Relaxed structures: Mg3Sc3CuGe2

In Mg3Sc3CuGe2, one Ge atom in 6 was replaced by Ga, Sb or Pb. All runs used one cell of 27 atoms, in which the atoms and the lattice relaxed.

Mg3Sc3CuGe2 (P31m), relaxed in r2SCAN (VASP):
{"group": "P31m", "cell": {"a": 6.98, "c": 4.039}, "sites": [["Cu", "1a", 0, 0, 0.9999], ["Ge", "2b", "1/3", "2/3", 0.5], ["Mg", "3c", 0, 0.7558, 0.5], ["Sc", "3c", 0, 0.4158, 0.0001]]}

Mg3Sc3CuGe2 (started in P31m), relaxed in PBEsol (VASP):
{"group": "P-62m", "cell": {"a": 6.958, "c": 3.988}, "sites": [["Cu", "1a", 0, 0, 0], ["Ge", "2d", "1/3", "2/3", 0.5], ["Mg", "3g", 0, 0.245, 0.5], ["Sc", "3f", 0, 0.5847, 0]]}

Ga substituting for Ge in Mg3Sc3CuGe2 (P31m), 1 in 6, relaxed in r2SCAN (VASP):
{"group": "R3", "cell": {"a": 12.111, "c": 12.117}, "sites": [["Cu", "9b", 0.0011, "1/3", 0.6667], ["Ga", "3a", 0, 0, 0.1672], ["Ge", "3a", 0, 0, 0.5001], ["Ge", "3a", 0, 0, 0.8327], ["Ge", "9b", 0.0005, 0.6669, 0.5], ["Mg", "9b", 0.1622, 0.4149, 0.4995], ["Mg", "9b", 0.1626, 0.414, 0.1664], ["Mg", "9b", 0.1635, 0.4155, 0.8341], ["Sc", "9b", 0.0541, 0.8614, 0.0002], ["Sc", "9b", 0.0548, 0.8608, 0.3335], ["Sc", "9b", 0.055, 0.861, 0.6662]]}

Ga substituting for Ge in Mg3Sc3CuGe2 (P31m), 1 in 6, relaxed in PBEsol (VASP):
{"group": "R3", "cell": {"a": 12.074, "c": 11.96}, "sites": [["Cu", "9b", 0.0009, 0.3334, 0], ["Ga", "3a", 0, 0, 0.5004], ["Ge", "3a", 0, 0, 0.1662], ["Ge", "3a", 0, 0, 0.8334], ["Ge", "9b", 0.0004, 0.6668, 0.8333], ["Mg", "9b", 0.1627, 0.4151, 0.8329], ["Mg", "9b", 0.1631, 0.4144, 0.4999], ["Mg", "9b", 0.164, 0.4159, 0.1673], ["Sc", "9b", 0.0548, 0.8614, 0.333], ["Sc", "9b", 0.0554, 0.8608, 0.6672], ["Sc", "9b", 0.0555, 0.8613, 0.9997]]}

Sb substituting for Ge in Mg3Sc3CuGe2 (P31m), 1 in 6, relaxed in r2SCAN (VASP):
{"group": "R3", "cell": {"a": 12.185, "c": 12.154}, "sites": [["Cu", "9b", 0.0029, 0.3338, 0.3332], ["Ge", "3a", 0, 0, 0.4991], ["Ge", "3a", 0, 0, 0.8349], ["Ge", "9b", 0.0002, 0.6661, 0.8334], ["Mg", "9b", 0.1578, 0.4068, 0.8313], ["Mg", "9b", 0.1629, 0.4157, 0.1661], ["Mg", "9b", 0.1643, 0.4151, 0.5023], ["Sb", "3a", 0, 0, 0.1663], ["Sc", "9b", 0.056, 0.8633, 0.6669], ["Sc", "9b", 0.0592, 0.8577, 0.3372], ["Sc", "9b", 0.0602, 0.8581, 0.9962]]}

Sb substituting for Ge in Mg3Sc3CuGe2 (P31m), 1 in 6, relaxed in PBEsol (VASP):
{"group": "R3", "cell": {"a": 12.151, "c": 11.986}, "sites": [["Cu", "9b", 0.0032, 0.3341, 0.6665], ["Ge", "3a", 0, 0, 0.1686], ["Ge", "3a", 0, 0, 0.8321], ["Ge", "9b", 0.0001, 0.6661, 0.1668], ["Mg", "9b", 0.1584, 0.4071, 0.1647], ["Mg", "9b", 0.1635, 0.4161, 0.499], ["Mg", "9b", 0.1649, 0.4154, 0.8359], ["Sb", "3a", 0, 0, 0.4997], ["Sc", "9b", 0.0561, 0.8635, 0.0002], ["Sc", "9b", 0.0595, 0.8577, 0.6701], ["Sc", "9b", 0.0605, 0.8582, 0.33]]}

Pb substituting for Ge in Mg3Sc3CuGe2 (P31m), 1 in 6, relaxed in r2SCAN (VASP):
{"group": "R3", "cell": {"a": 12.2, "c": 12.191}, "sites": [["Cu", "9b", 0.003, 0.3349, 0.6665], ["Ge", "3a", 0, 0, 0.1675], ["Ge", "3a", 0, 0, 0.8328], ["Ge", "9b", 0.0006, 0.6669, 0.5002], ["Mg", "9b", 0.1583, 0.4071, 0.1653], ["Mg", "9b", 0.1628, 0.4152, 0.4992], ["Mg", "9b", 0.1636, 0.4151, 0.8351], ["Pb", "3a", 0, 0, 0.5003], ["Sc", "9b", 0.0552, 0.8631, 0.9999], ["Sc", "9b", 0.0584, 0.858, 0.3295], ["Sc", "9b", 0.0585, 0.8572, 0.6708]]}

Pb substituting for Ge in Mg3Sc3CuGe2 (P31m), 1 in 6, relaxed in PBEsol (VASP):
{"group": "R3", "cell": {"a": 12.166, "c": 12.026}, "sites": [["Cu", "9b", 0.0033, 0.3349, 0.3332], ["Ge", "3a", 0, 0, 0.499], ["Ge", "3a", 0, 0, 0.8346], ["Ge", "9b", 0.0006, 0.667, 0.1668], ["Mg", "9b", 0.1588, 0.4073, 0.8319], ["Mg", "9b", 0.1633, 0.4157, 0.1655], ["Mg", "9b", 0.1643, 0.4155, 0.5022], ["Pb", "3a", 0, 0, 0.167], ["Sc", "9b", 0.0553, 0.8635, 0.6666], ["Sc", "9b", 0.059, 0.857, 0.3373], ["Sc", "9b", 0.059, 0.8578, 0.9962]]}
